Relaxed crystal structures

K2NiVF6 (Fm-3m), relaxed in r2SCAN+U:
{"group": "Fm-3m", "cell": {"a": 8.144}, "sites": [["K", "8c", 0.25, 0.25, 0.25], ["Ni", "4a", 0, 0, 0], ["V", "4b", 0.5, 0.5, 0.5], ["F", "24e", 0.2455, 0, 0]]}

AgNiCrF6 (F-43m), relaxed in r2SCAN+U:
{"group": "F-43m", "cell": {"a": 7.785}, "sites": [["Ag", "4c", 0.25, 0.25, 0.25], ["Ni", "4a", 0, 0, 0], ["Cr", "4b", 0.5, 0.5, 0.5], ["F", "24f", 0.255, 0, 0]]}

NiVF6 (P-1), relaxed in r2SCAN+U:
{"group": "P-1", "cell": {"a": 4.966, "b": 4.984, "c": 5.303, "alpha": 62.66, "beta": 62.17, "gamma": 60.53}, "sites": [["Ni", "1a", 0, 0, 0], ["V", "1h", 0.5, 0.5, 0.5], ["F", "2i", 0.1333, 0.7392, 0.7431], ["F", "2i", 0.266, 0.6223, 0.2559], ["F", "2i", 0.3835, 0.1412, 0.7365]]}
